Relaxed point defects in ZnAlON (Pmc21)

Each is one defect in a periodic cell, named by the atoms that it adds and removes. Nearby atoms may have rearranged, and its site needn't be the most stable one. Unless it was free, the lattice is the bulk crystal's, which may come from another functional.

Al in place of one O atom (Al17N16O15Zn16, charge +3), relaxed in r2SCAN:
64
Lattice="-6.2911 5.5144 5.0848 -6.2911 5.5144 -5.0848 -6.2911 -5.5144 5.0848" pbc="T T T"
Zn -6.423 4.523 -2.688
O -4.717 2.027 -0.778
O -11.01 7.518 -0.789
O -7.806 2.07 -0.731
N -6.189 4.641 -0.664
N -9.372 4.569 -0.631
O -11.014 2.077 -0.495
Al -11.012 3.97 -0.17
Zn -9.164 0.76 -0.066
Al -7.813 3.781 -0.073
Al -11.011 9.168 -0.052
Zn -6.219 0.817 0.012
Zn -3.215 0.816 0.013
Al -4.721 3.665 -0.041
Zn -9.401 6.425 0.017
Al -11.01 1.974 1.397
O -11.011 3.705 1.624
O -14.144 3.538 1.736
O -7.878 3.539 1.739
O -4.716 3.545 1.759
O -14.218 9.002 1.751
O -11.011 9.043 1.771
O -4.718 -2.001 1.869
N -6.328 1.095 1.949
N -12.442 1.021 2.044
N -9.573 1.023 2.042
N -3.107 1.093 1.95
N -12.59 6.582 1.98
N -9.428 6.583 1.979
Zn -9.305 -0.996 2.381
Zn -6.293 -0.774 2.512
Zn -3.143 -0.777 2.513
Al -14.104 1.868 2.499
Al -7.912 1.87 2.5
Al -4.717 1.857 2.479
Al -14.141 7.361 2.543
Al -11.009 7.355 2.488
Zn -15.722 4.632 2.588
Zn -6.297 4.633 2.582
Zn -12.574 4.705 2.562
Zn -9.446 4.706 2.564
Al -10.994 0.512 3.47
O -14.082 1.968 4.316
O -7.936 1.969 4.318
O -7.922 -3.444 4.35
N -9.547 -0.867 4.41
N -6.361 -0.944 4.453
N -12.547 4.435 4.514
N -9.472 4.434 4.514
N -15.697 4.428 4.562
N -6.323 4.429 4.556
Zn -6.56 -4.755 5.018
Al -7.92 -1.733 5.008
Al -14.107 3.624 5.015
Al -7.91 3.626 5.016
Zn -6.325 0.911 5.103
Al -11.01 3.647 5.122
Zn -12.497 1.019 5.306
Zn -9.503 1.013 5.318
O -14.087 3.486 6.835
N -12.57 1.036 7.247
N -9.447 1.037 7.254
Al -14.167 1.845 7.624
Al -11.01 1.866 7.75

Al in place of one O atom (Al17N16O15Zn16, charge +5), loosely relaxed in r2SCAN:
64
Lattice="-6.2911 5.5144 5.0848 -6.2911 5.5144 -5.0848 -6.2911 -5.5144 5.0848" pbc="T T T"
O -4.719 3.76 -3.161
Zn -6.789 4.603 -2.725
O -4.718 2.021 -0.737
O -7.847 2.055 -0.748
N -6.173 4.593 -0.735
O -11.009 7.562 -0.748
N -9.376 4.581 -0.599
O -11.007 2.048 -0.495
Zn -9.26 0.787 -0.098
Al -7.843 3.733 -0.066
Al -11.008 3.921 -0.141
Zn -6.284 0.883 0.014
Zn -3.154 0.882 0.013
Al -4.715 3.631 0.016
Zn -12.559 6.448 0.028
Zn -9.458 6.45 0.029
Al -11.01 9.213 0.024
Al -11.012 1.961 1.544
O -14.137 3.547 1.74
O -7.884 3.544 1.74
O -11.009 3.694 1.657
O -14.375 8.963 1.712
O -4.718 3.562 1.792
N -6.324 1.108 1.962
N -3.114 1.108 1.961
N -12.571 6.677 1.974
N -9.443 6.677 1.975
N -12.455 0.968 2.077
N -9.574 0.969 2.083
Zn -8.937 -0.904 2.336
Al -14.104 1.885 2.499
Al -7.919 1.881 2.499
Al -4.719 1.882 2.515
Zn -12.556 4.778 2.52
Zn -9.46 4.777 2.52
Al -14.168 7.354 2.525
Al -11.007 7.463 2.533
Zn -6.225 -0.738 2.565
Zn -3.211 -0.738 2.564
Zn -15.727 4.618 2.639
Zn -6.291 4.621 2.639
Al -11.006 -0.147 3.12
O -7.877 -3.461 4.341
N -9.551 -0.923 4.346
O -14.064 1.968 4.307
O -7.951 1.966 4.307
N -6.348 -0.936 4.485
N -12.56 4.5 4.465
N -9.457 4.499 4.465
N -15.684 4.427 4.61
N -6.334 4.423 4.604
Zn -6.485 -4.741 5.018
Al -7.883 -1.781 5.017
Al -14.072 3.627 4.991
Al -7.945 3.625 4.99
Al -11.008 4.002 5.194
Zn -12.809 0.77 5.296
Zn -9.208 0.767 5.297
O -13.931 3.445 6.798
O -11.008 3.519 6.915
N -12.559 1 7.178
N -9.456 0.999 7.181
Al -14.138 1.838 7.615
Al -11.009 1.847 7.676

Al in place of one O atom (Al17N16O15Zn16, charge -1), loosely relaxed in r2SCAN:
64
Lattice="-6.2911 5.5144 5.0848 -6.2911 5.5144 -5.0848 -6.2911 -5.5144 5.0848" pbc="T T T"
Zn -9.309 4.737 -2.54
Zn -6.303 4.787 -2.495
O -7.859 1.903 -0.781
O -4.678 1.941 -0.806
O -10.928 2.104 -0.782
O -10.946 7.455 -0.781
N -6.291 4.267 -0.582
N -9.353 4.517 -0.617
Al -10.987 3.789 -0.194
Al -7.881 3.573 -0.077
Al -4.678 3.614 -0.082
Zn -6.245 0.803 -0.028
Zn -9.5 0.874 -0.04
Zn -3.065 0.898 -0.03
Zn -12.6 6.394 0.02
Zn -9.269 6.392 -0.047
Al -10.975 9.126 -0.038
N -12.696 0.96 1.567
O -10.96 3.64 1.581
O -7.901 3.48 1.743
O -4.696 3.479 1.743
O -14.168 3.608 1.677
O -14.141 8.988 1.768
O -10.983 9.017 1.778
O -4.683 -1.89 1.915
N -9.513 1.083 1.913
N -6.32 1.067 1.921
N -3.167 1.06 1.913
N -9.418 6.563 1.914
N -12.565 6.506 2.004
Al -11.162 1.909 2.164
Al -14.156 1.892 2.252
Zn -6.32 -0.798 2.512
Al -7.925 1.814 2.482
Al -4.726 1.817 2.486
Zn -12.508 4.598 2.547
Zn -9.44 4.675 2.516
Al -14.152 7.314 2.481
Al -10.993 7.342 2.462
Zn -9.542 -0.748 2.593
Zn -6.306 4.453 2.593
O -14.245 2.232 4.068
Al -12.313 2.213 4.234
O -8.027 -3.309 4.274
O -7.858 1.953 4.28
N -6.303 -0.964 4.452
N -9.523 -0.857 4.545
N -6.25 4.279 4.502
N -15.77 4.525 4.501
N -9.299 4.567 4.485
N -12.485 4.288 4.581
Zn -6.343 -4.764 4.705
Al -7.916 -1.661 4.97
Al -7.826 3.599 5.035
Zn -9.851 1.15 5.085
Al -14.235 3.769 5.055
Al -10.717 3.682 5.194
Zn -12.504 0.442 5.564
O -14.18 3.537 6.838
N -9.439 1.03 7.102
Zn -9.447 -0.833 7.61
N -12.613 0.939 7.555
Al -14.194 1.884 7.601
Al -10.992 1.874 7.585

Al in place of one O atom (Al17N16O15Zn16, charge -3), loosely relaxed in r2SCAN:
64
Lattice="-6.2911 5.5144 5.0848 -6.2911 5.5144 -5.0848 -6.2911 -5.5144 5.0848" pbc="T T T"
Zn -9.35 4.777 -2.528
Zn -6.265 4.831 -2.441
O -4.631 1.94 -0.794
O -7.993 1.962 -0.832
O -10.928 2.123 -0.84
O -10.89 7.446 -0.747
N -6.301 4.087 -0.605
N -9.415 4.519 -0.609
Al -11.017 3.784 -0.19
Zn -9.514 0.841 -0.126
Zn -3.066 0.865 -0.056
Al -7.95 3.593 -0.078
Al -4.658 3.591 -0.079
Zn -6.321 1.125 0.049
Al -10.977 9.092 -0.029
Zn -8.852 6.277 0.114
N -12.633 1.001 1.582
O -14.129 3.645 1.614
O -11.022 3.592 1.597
N -9.422 1.04 1.824
O -7.944 3.482 1.761
O -4.656 3.488 1.754
O -14.187 9.037 1.784
O -10.977 9.03 1.782
O -4.697 -1.817 1.907
N -3.117 1.107 1.907
N -12.59 6.594 1.94
N -6.287 1.161 2.024
N -9.466 6.523 2.026
Al -11.049 1.836 2.199
Al -14.101 1.941 2.209
Al -14.179 7.359 2.448
Zn -9.484 -0.78 2.532
Zn -6.341 -0.754 2.488
Al -7.927 1.831 2.522
Al -4.66 1.841 2.548
Al -11.014 7.357 2.477
Zn -6.287 4.396 2.644
Zn -9.516 4.635 2.573
Zn -12.532 4.703 2.579
O -13.917 2.399 3.918
O -7.949 -3.388 4.25
Al -12.115 1.933 4.334
O -7.97 1.947 4.306
N -6.31 -0.947 4.428
N -9.471 -1.023 4.458
N -15.767 4.463 4.479
N -9.441 4.483 4.541
N -6.305 4.225 4.56
N -12.604 4.813 4.566
Zn -6.321 -4.776 4.709
Al -7.873 -1.73 4.916
Al -14.108 3.835 4.976
Zn -10.057 0.763 5.125
Zn -6.309 0.91 5.064
Al -7.925 3.58 5.063
Al -11.08 3.877 5.153
Zn -12.723 0.266 5.657
O -14.139 3.515 6.785
N -9.447 1.047 7.035
Al -14.164 1.819 7.526
Al -11.023 1.896 7.491
Zn -9.413 -0.82 7.605
N -12.572 0.877 7.656

Al in place of one O atom (Al17N16O15Zn16, charge +2, atomic moments summing to 0.5 μB), loosely relaxed in r2SCAN:
64
Lattice="-6.2911 5.5144 5.0848 -6.2911 5.5144 -5.0848 -6.2911 -5.5144 5.0848" pbc="T T T"
Zn -9.376 4.707 -2.548
Zn -6.27 4.724 -2.516
O -7.875 1.936 -0.818
O -4.709 1.926 -0.812
O -11.021 7.517 -0.802
O -11.005 2.043 -0.724
N -6.292 4.321 -0.59
N -9.394 4.491 -0.62
Al -11.007 3.774 -0.161
Zn -9.416 0.836 -0.079
Zn -6.29 0.79 -0.076
Zn -3.139 0.85 -0.057
Al -7.883 3.6 -0.071
Al -4.698 3.58 -0.074
Zn -9.427 6.344 -0.005
Al -11.005 9.181 -0.041
O -10.956 3.654 1.636
O -14.192 3.605 1.7
O -7.858 3.513 1.761
O -4.733 3.511 1.76
O -14.14 9.059 1.779
O -11.003 9.057 1.775
N -9.358 1.013 1.876
N -6.286 1.025 1.873
N -3.194 1.03 1.888
N -9.426 6.593 1.937
N -12.59 6.564 1.959
N -12.549 1.239 2.162
Al -10.821 1.974 2.178
Al -14.305 1.938 2.324
Al -14.17 7.368 2.443
Zn -6.31 -0.816 2.51
Al -7.828 1.834 2.461
Al -4.741 1.83 2.462
Zn -12.57 4.692 2.47
Zn -9.397 4.719 2.52
Al -11.013 7.367 2.452
Zn -9.464 -0.825 2.552
Zn -6.307 4.565 2.7
Al -12.414 2.077 4.008
O -14.245 2.104 4.159
O -7.868 2.004 4.277
O -7.881 -3.457 4.351
N -12.551 4.184 4.428
N -9.491 -0.993 4.497
N -6.308 -0.989 4.452
N -15.768 4.5 4.452
N -9.373 4.495 4.478
N -6.284 4.505 4.643
Zn -6.304 -4.613 5.044
Al -7.888 -1.743 4.979
Zn -9.641 0.937 4.999
Al -14.26 3.711 5.047
Zn -6.315 0.867 5.078
Al -10.87 3.727 5.099
Al -7.845 3.656 5.052
Zn -12.412 0.374 5.558
O -14.159 3.518 6.832
O -11.003 3.545 6.878
N -9.474 1.095 6.99
N -12.596 0.983 7.331
Zn -9.485 -0.781 7.573
Al -14.174 1.869 7.61
Al -11.011 1.876 7.615

Al in place of one O atom (Al17N16O15Zn16, charge +4, atomic moments summing to 0.5 μB), loosely relaxed in r2SCAN:
64
Lattice="-6.2911 5.5144 5.0848 -6.2911 5.5144 -5.0848 -6.2911 -5.5144 5.0848" pbc="T T T"
Zn -6.457 4.52 -2.744
Zn -9.422 4.759 -2.552
O -4.718 2.025 -0.773
O -11.009 7.522 -0.787
O -7.818 2.068 -0.736
N -6.175 4.636 -0.695
N -9.37 4.569 -0.622
O -11.01 2.064 -0.496
Al -11.009 3.952 -0.166
Zn -9.201 0.775 -0.073
Al -7.824 3.764 -0.072
Zn -6.249 0.85 0.005
Zn -3.186 0.849 0.005
Al -4.718 3.65 -0.026
Zn -12.584 6.425 0.02
Zn -9.434 6.425 0.02
Al -11.009 9.171 -0.044
Al -11.008 1.975 1.439
O -11.009 3.706 1.631
O -14.145 3.54 1.737
O -7.872 3.54 1.738
O -14.248 8.999 1.746
O -4.718 3.55 1.765
O -11.01 9.062 1.784
O -4.718 -1.99 1.858
N -6.327 1.1 1.945
N -3.108 1.1 1.945
N -12.59 6.596 1.978
N -9.427 6.596 1.977
N -12.438 1.015 2.076
N -9.58 1.014 2.075
Zn -9.272 -0.996 2.339
Zn -6.306 -0.756 2.533
Al -14.106 1.871 2.5
Al -7.911 1.87 2.499
Al -4.717 1.859 2.481
Zn -12.573 4.713 2.545
Zn -9.445 4.714 2.545
Al -14.144 7.364 2.539
Al -11.009 7.366 2.492
Zn -15.727 4.627 2.606
Zn -6.292 4.627 2.605
Al -11.008 0.378 3.458
O -7.908 -3.446 4.349
O -14.09 1.973 4.316
O -7.927 1.972 4.316
N -9.553 -0.878 4.389
N -6.357 -0.945 4.463
N -12.559 4.459 4.499
N -9.46 4.458 4.498
N -15.696 4.434 4.574
N -6.323 4.434 4.574
Zn -6.525 -4.74 5.013
Al -7.904 -1.75 5.012
Al -14.103 3.631 5.014
Al -7.915 3.63 5.014
Al -11.009 3.834 5.172
Zn -12.702 0.892 5.322
Zn -9.315 0.891 5.324
O -14.061 3.484 6.831
N -12.568 1.032 7.228
N -9.45 1.031 7.23
Al -14.165 1.849 7.624
Al -11.009 1.868 7.718

Al in place of one O atom (Al17N16O15Zn16, charge -2, atomic moments summing to 0.5 μB), loosely relaxed in r2SCAN:
64
Lattice="-6.2911 5.5144 5.0848 -6.2911 5.5144 -5.0848 -6.2911 -5.5144 5.0848" pbc="T T T"
Zn -9.312 4.744 -2.531
Zn -6.296 4.797 -2.487
O -7.88 1.936 -0.791
O -4.674 1.956 -0.806
O -10.903 2.117 -0.784
O -10.921 7.447 -0.778
N -6.293 4.261 -0.578
N -9.359 4.538 -0.604
Al -10.983 3.793 -0.185
Zn -9.484 0.87 -0.053
Zn -3.076 0.893 -0.054
Al -7.889 3.59 -0.074
Al -4.673 3.629 -0.084
Zn -6.268 0.838 -0.014
Zn -9.191 6.408 -0.03
Al -10.974 9.113 -0.036
N -12.693 0.956 1.544
O -10.971 3.62 1.591
O -7.912 3.486 1.749
O -4.676 3.477 1.742
O -14.152 3.615 1.652
O -14.151 8.996 1.771
O -10.985 9.021 1.778
O -4.68 -1.879 1.934
N -9.502 1.083 1.895
N -6.314 1.095 1.949
N -3.158 1.057 1.893
N -9.42 6.554 1.937
N -12.562 6.528 1.984
Al -14.148 1.9 2.219
Al -11.16 1.881 2.187
Zn -6.328 -0.786 2.506
Al -7.932 1.819 2.489
Al -4.704 1.818 2.491
Zn -9.463 4.665 2.528
Al -14.15 7.322 2.478
Al -10.992 7.348 2.466
Zn -9.526 -0.747 2.58
Zn -6.288 4.422 2.6
Zn -12.508 4.622 2.555
O -14.24 2.266 4.005
O -8.018 -3.32 4.258
O -7.899 1.942 4.288
Al -12.309 2.158 4.259
N -6.296 -0.961 4.446
N -9.505 -0.886 4.527
N -6.263 4.241 4.51
N -15.777 4.517 4.498
N -9.329 4.54 4.498
N -12.497 4.346 4.576
Zn -6.342 -4.785 4.69
Al -7.904 -1.674 4.95
Al -7.848 3.584 5.041
Al -14.221 3.773 5.042
Zn -6.307 0.888 5.09
Zn -9.925 1.092 5.076
Al -10.783 3.697 5.206
Zn -12.55 0.437 5.622
O -14.183 3.541 6.835
N -9.429 1.031 7.094
Zn -9.425 -0.834 7.605
N -12.591 0.919 7.625
Al -14.174 1.875 7.578
Al -10.981 1.875 7.585

Al in place of one N atom (Al17N15O16Zn16, charge +2), loosely relaxed in r2SCAN:
64
Lattice="-6.2911 5.5144 5.0848 -6.2911 5.5144 -5.0848 -6.2911 -5.5144 5.0848" pbc="T T T"
Zn -9.364 4.693 -2.528
Zn -6.237 4.516 -2.175
O -11.014 2.031 -0.898
O -7.887 2 -0.779
O -4.692 1.999 -0.78
O -11.052 7.578 -0.772
N -9.44 4.466 -0.579
N -6.291 4.427 -0.251
Al -11.021 3.692 -0.064
Zn -9.408 0.845 0.012
Zn -3.166 0.846 0.009
Zn -6.29 0.872 0.003
Al -7.919 3.634 0.016
Al -4.661 3.633 0.019
Zn -12.58 6.357 0.019
Zn -9.487 6.352 -0.049
Al -11.007 9.238 -0.019
Zn -12.597 0.526 1.313
O -14.177 3.592 1.749
O -7.91 3.522 1.839
O -4.668 3.522 1.84
O -11.007 3.55 1.761
O -14.187 9.01 1.775
O -10.949 8.982 1.766
N -9.454 6.544 1.892
N -9.45 1.062 1.968
N -6.289 1.074 1.959
N -3.126 1.061 1.969
N -12.581 6.577 1.965
Zn -6.29 4.59 2.351
Zn -6.293 -0.804 2.534
Al -7.858 1.847 2.517
Al -4.721 1.845 2.517
Al -10.952 1.931 2.518
Al -14.218 1.971 2.486
Zn -12.582 4.717 2.531
Al -11.002 7.338 2.476
Al -14.151 7.356 2.477
Zn -9.509 -0.821 2.551
Zn -15.73 4.742 2.556
Zn -9.441 4.716 2.558
Al -6.307 -4.417 4.142
O -7.882 -3.47 4.161
O -14.098 2.027 4.29
O -11.065 2.024 4.316
O -7.819 2.065 4.315
N -9.44 -1.037 4.503
N -6.29 -1.031 4.487
N -15.741 4.504 4.494
N -12.58 4.521 4.476
N -9.422 4.501 4.5
N -6.29 4.751 4.645
Al -7.858 -1.813 5.008
Zn -9.386 0.841 5.049
Al -14.149 3.74 4.984
Al -11.014 3.74 4.996
Zn -12.586 0.854 5.116
Al -7.863 3.722 5.069
O -14.159 3.595 6.785
O -11.007 3.595 6.798
N -9.418 1.059 6.986
N -12.589 1.097 7.254
Al -14.27 1.951 7.419
Al -10.909 1.95 7.439

Al in place of one N atom (Al17N15O16Zn16, charge +4), loosely relaxed in r2SCAN:
64
Lattice="-6.2911 5.5144 5.0848 -6.2911 5.5144 -5.0848 -6.2911 -5.5144 5.0848" pbc="T T T"
Zn -6.291 4.223 -2.391
O -7.883 2.009 -0.768
O -4.698 2.01 -0.768
O -11.086 2.153 -0.751
O -10.975 7.426 -0.785
N -9.276 4.612 -0.641
N -6.291 4.49 -0.539
Al -10.809 3.913 -0.193
Al -10.972 9.071 -0.066
Zn -9.428 0.828 -0.041
Zn -3.154 0.828 -0.04
Zn -6.291 0.857 0.016
Al -7.843 3.668 -0.016
Al -4.739 3.668 -0.016
Zn -12.582 6.356 0.008
Zn -9.345 6.431 0.043
Al -12.582 2.542 0.335
Zn -12.581 0.226 0.712
O -13.916 3.352 1.537
O -11.248 3.352 1.536
O -7.871 3.526 1.797
O -4.71 3.525 1.796
O -14.169 8.994 1.76
O -10.995 8.994 1.759
N -9.416 1.031 1.901
N -3.166 1.031 1.902
N -6.291 1.035 1.967
N -12.582 6.569 1.958
N -9.39 6.589 1.994
Zn -9.465 -0.84 2.473
Zn -6.29 -0.831 2.508
Zn -3.117 -0.84 2.473
Al -7.845 1.829 2.478
Al -4.737 1.828 2.479
Al -14.341 1.92 2.512
Al -10.824 1.919 2.51
Al -14.177 7.315 2.508
Al -10.987 7.315 2.509
Zn -12.582 4.736 2.584
Zn -6.29 4.732 2.628
Zn -9.231 4.784 2.622
O -14.087 2.026 4.248
O -11.078 2.026 4.246
O -7.787 -3.361 4.333
O -7.898 1.912 4.299
N -9.597 -0.903 4.443
N -6.29 -1.116 4.519
N -15.734 4.437 4.505
N -9.43 4.437 4.505
N -12.582 4.508 4.494
N -6.291 4.345 4.567
Al -8.063 -1.6 4.893
Al -7.9 3.556 5.019
Al -14.129 3.7 5.024
Al -11.035 3.699 5.023
Zn -12.582 0.832 5.124
Zn -9.529 0.917 5.127
O -14.152 3.55 6.841
O -11.012 3.55 6.84
N -12.581 1.051 7.066
N -9.482 1.074 7.078
Al -14.114 1.898 7.585
Al -11.049 1.898 7.585
Zn -9.641 -0.731 7.707

Al in place of one N atom (Al17N15O16Zn16, charge +6), loosely relaxed in r2SCAN:
64
Lattice="-6.2911 5.5144 5.0848 -6.2911 5.5144 -5.0848 -6.2911 -5.5144 5.0848" pbc="T T T"
Zn -9.351 4.696 -2.586
Zn -6.291 4.262 -2.448
O -7.888 1.983 -0.767
O -4.694 1.983 -0.767
O -10.96 7.417 -0.773
O -11.152 2.078 -0.695
N -6.291 4.488 -0.555
N -9.289 4.589 -0.631
Al -10.809 3.898 -0.172
Al -7.851 3.641 -0.056
Al -4.731 3.641 -0.056
Zn -9.384 0.799 0.009
Zn -3.197 0.799 0.009
Zn -6.291 0.87 0.024
Zn -12.582 6.363 0.02
Al -10.985 9.076 -0.045
Zn -9.38 6.392 0.08
Al -12.581 2.636 0.459
O -13.887 3.274 1.588
O -11.276 3.274 1.588
O -7.858 -1.93 1.818
O -4.724 -1.929 1.817
O -7.919 3.477 1.76
O -4.663 3.476 1.76
O -14.161 9.002 1.765
O -11.003 9.002 1.765
N -9.424 1.036 1.936
N -3.157 1.036 1.936
N -6.291 1.011 1.975
N -12.582 6.568 1.958
N -9.395 6.598 2.009
Zn -6.291 4.455 2.372
Zn -9.522 -0.819 2.499
Al -7.824 1.786 2.495
Al -4.757 1.786 2.496
Al -14.167 7.321 2.51
Al -10.996 7.322 2.511
Zn -6.291 -0.825 2.573
Zn -9.186 4.826 2.65
Al -14.612 2.136 2.721
Al -10.552 2.135 2.721
Zn -12.582 4.785 2.653
O -7.913 1.903 4.312
O -7.72 -3.436 4.391
O -14.091 2.029 4.376
O -11.074 2.028 4.375
N -9.584 -0.925 4.454
N -6.291 4.251 4.454
N -15.723 4.408 4.499
N -9.44 4.409 4.5
N -12.582 4.512 4.538
N -6.291 -1.134 4.582
Al -8.064 -1.616 4.913
Al -7.887 3.561 5.04
Zn -12.583 0.815 5.149
Al -14.119 3.727 5.099
Al -11.045 3.727 5.099
Zn -9.494 0.879 5.164
N -9.478 1.083 7.094
N -12.582 1.003 7.194
Al -14.152 1.934 7.56
Al -11.011 1.934 7.56
Zn -9.687 -0.689 7.734
Zn -12.582 0.543 9.267

Al in place of one N atom (Al17N15O16Zn16, charge -2), loosely relaxed in r2SCAN:
64
Lattice="-6.2911 5.5144 5.0848 -6.2911 5.5144 -5.0848 -6.2911 -5.5144 5.0848" pbc="T T T"
Zn -9.28 4.745 -2.543
Zn -6.293 4.327 -2.355
O -10.942 2.077 -0.963
O -7.899 1.946 -0.777
O -4.681 1.946 -0.777
O -11.036 7.482 -0.736
N -9.42 4.452 -0.599
N -6.29 4.325 -0.387
Al -11 3.654 -0.076
Al -11.049 9.187 -0.058
Zn -6.291 0.866 0.005
Al -7.909 3.597 -0.022
Al -4.671 3.597 -0.023
Zn -9.467 6.312 -0.008
Zn -9.624 0.877 0.099
Zn -2.96 0.878 0.096
Zn -12.581 6.335 0.069
O -14.207 8.877 1.729
O -10.957 8.877 1.729
O -7.877 -1.898 1.76
O -4.703 -1.898 1.76
Al -12.576 0.783 1.763
O -7.902 3.52 1.783
O -4.677 3.52 1.782
O -14.271 3.63 1.764
O -10.889 3.632 1.764
N -9.41 6.529 1.927
N -9.287 1.099 2.014
N -6.288 1.056 1.963
N -3.289 1.098 2.013
N -12.581 6.497 2.027
Zn -6.289 4.72 2.307
Zn -9.592 -0.769 2.54
Al -7.779 1.887 2.542
Al -4.797 1.887 2.541
Zn -12.58 4.58 2.543
Al -14.189 7.263 2.5
Al -10.973 7.264 2.499
Zn -6.29 -0.81 2.573
Al -14.368 1.978 2.579
Al -10.79 1.98 2.58
Zn -9.358 4.723 2.602
O -7.928 -3.44 4.123
N -6.29 4.317 4.239
O -7.833 1.967 4.349
O -14.335 2.113 4.398
O -10.823 2.114 4.399
N -9.451 -1.063 4.484
N -6.29 -1.045 4.535
N -15.782 4.536 4.549
N -12.58 4.486 4.52
N -9.38 4.537 4.549
Zn -6.288 -4.715 4.617
Zn -12.577 0.851 4.732
Al -7.871 -1.861 5.009
Al -7.822 3.673 5.028
Zn -9.401 0.796 5.078
Al -14.192 3.773 5.059
Al -10.969 3.774 5.06
N -12.58 1.121 6.885
N -9.459 1.013 7.012
Al -14.167 1.909 7.422
Al -10.993 1.909 7.421
Zn -9.511 -0.793 7.686

Al in place of one N atom (Al17N15O16Zn16, charge +3, atomic moments summing to 0.6 μB), loosely relaxed in r2SCAN:
64
Lattice="-6.2911 5.5144 5.0848 -6.2911 5.5144 -5.0848 -6.2911 -5.5144 5.0848" pbc="T T T"
Zn -9.409 4.699 -2.526
Zn -6.275 4.306 -2.247
O -11.054 2.012 -0.872
O -7.886 2.008 -0.783
O -4.695 2.008 -0.783
O -11.055 7.591 -0.772
N -9.448 4.47 -0.583
N -6.291 4.457 -0.333
Al -11.026 3.699 -0.068
Zn -9.397 0.848 0.015
Zn -3.184 0.847 0.014
Zn -6.291 0.871 0.005
Al -7.922 3.647 -0.004
Al -4.659 3.647 -0.003
Zn -12.582 6.365 0.017
Zn -9.5 6.35 -0.037
Al -11.001 9.244 -0.025
Zn -12.589 0.506 1.336
O -7.904 3.533 1.817
O -4.677 3.533 1.817
O -14.147 3.56 1.752
O -11.023 3.551 1.753
O -14.168 9.023 1.784
O -10.986 9.015 1.78
N -9.45 6.56 1.902
N -9.448 1.063 1.97
N -6.291 1.082 1.956
N -3.133 1.063 1.97
N -12.581 6.588 1.964
Zn -6.291 4.587 2.284
Zn -6.291 -0.787 2.545
Al -7.853 1.856 2.513
Al -4.729 1.856 2.513
Al -14.259 1.976 2.539
Al -10.908 1.967 2.543
Zn -12.582 4.727 2.54
Al -14.16 7.341 2.479
Al -11 7.336 2.479
Zn -9.46 -0.815 2.558
Zn -15.723 4.735 2.555
Zn -9.441 4.727 2.556
O -7.826 -3.499 4.208
O -14.108 2.024 4.324
O -11.058 2.023 4.326
O -7.818 2.078 4.313
N -9.427 -1.041 4.501
N -6.291 -1.022 4.491
N -15.737 4.507 4.495
N -12.582 4.521 4.48
N -9.427 4.505 4.497
N -6.291 4.777 4.693
Al -7.849 -1.813 5.015
Al -14.147 3.745 5.002
Al -11.018 3.744 5.003
Zn -9.375 0.838 5.051
Zn -12.583 0.87 5.101
Al -7.871 3.729 5.062
O -14.156 3.594 6.804
O -11.008 3.595 6.806
N -9.421 1.054 6.988
N -12.582 1.081 7.236
Al -14.261 1.951 7.44
Al -10.904 1.953 7.443
Al -12.586 1.04 9.164

Al in place of one N atom (Al17N15O16Zn16, charge +1, atomic moments summing to 0.5 μB), relaxed in r2SCAN:
64
Lattice="-6.2911 5.5144 5.0848 -6.2911 5.5144 -5.0848 -6.2911 -5.5144 5.0848" pbc="T T T"
Zn -9.363 4.698 -2.53
Zn -6.264 4.598 -2.187
O -10.989 2.048 -0.942
O -7.885 1.999 -0.776
O -4.696 1.998 -0.775
O -11.075 7.593 -0.749
N -9.439 4.465 -0.573
N -6.29 4.437 -0.269
Al -11.016 3.675 -0.058
Zn -9.494 6.357 -0.058
Zn -9.429 0.846 0.049
Zn -3.149 0.846 0.049
Zn -6.291 0.861 0.009
Al -7.912 3.636 0.013
Al -4.669 3.635 0.017
Zn -12.583 6.352 0.033
Al -11.023 9.263 -0.01
Zn -12.59 0.628 1.324
O -14.19 3.546 1.766
O -10.98 3.534 1.767
O -7.891 3.54 1.838
O -4.689 3.54 1.84
O -14.185 9 1.778
O -10.972 8.99 1.776
N -9.461 6.55 1.887
N -9.339 1.059 1.997
N -6.291 1.071 1.963
N -3.242 1.059 1.998
N -12.582 6.555 1.98
Zn -6.291 4.617 2.382
Zn -6.291 -0.807 2.536
Al -14.263 1.866 2.455
Al -10.906 1.852 2.462
Al -7.816 1.873 2.538
Al -4.766 1.872 2.539
Zn -12.582 4.677 2.522
Al -11.009 7.342 2.482
Al -14.152 7.35 2.481
Zn -9.506 -0.817 2.554
Zn -15.721 4.728 2.556
Zn -9.443 4.718 2.556
O -7.891 -3.462 4.138
Al -6.296 -4.4 4.182
O -14.125 2.02 4.285
O -11.04 2.019 4.289
O -7.799 2.079 4.335
N -9.437 -1.047 4.511
N -6.291 -1.039 4.498
N -15.746 4.511 4.498
N -12.582 4.512 4.472
N -9.419 4.51 4.5
N -6.291 4.733 4.598
Al -7.859 -1.836 5.025
Zn -9.381 0.843 5.03
Al -14.156 3.73 4.971
Al -11.009 3.729 4.973
Zn -12.584 0.872 5.08
Al -7.85 3.749 5.076
O -14.158 3.589 6.775
O -11.007 3.59 6.777
N -9.411 1.045 6.973
N -12.582 1.104 7.246
Al -14.263 1.944 7.411
Al -10.903 1.946 7.415
